Relaxed structures: AuAl2 with Pt on 1 of 7 Au sites and Pb on 7 of 14 Al sites

The cell and atoms relaxed within their starting symmetry. The learned potential PET-MAD chose the sites of any additives.

The crystal (Al7Au6Pb7Pt), relaxed in r2SCAN:
21
Lattice="7.5032 0.058 -0.0734 -1.1906 7.5472 -0.4222 -1.3499 -1.9617 8.818" pbc="T T T"
Au 3.872 2.236 0.364
Pb 3.971 7.333 0.455
Au -0.264 4.094 1.365
Pb 2.636 4.585 1.393
Pb 1.256 1.565 1.81
Pb -1.387 6.393 2.714
Pb 5.421 2.962 3.391
Pb 3.561 0.325 4.09
Au 3.78 5.299 4.134
Pb 0.928 4.603 4.449
Au 1.106 -0.203 5.626
Al -0.074 2.031 5.83
Al 6.076 -0.465 5.996
Pt 4.977 1.864 6.185
Al 3.711 4.078 6.385
Al 2.581 1.472 6.939
Au 1.207 3.664 7.33
Al 1.237 -1.528 7.816
Al -1.383 3.36 7.947
Au -1.252 -1.787 8.281
Al 4.969 0.632 8.359
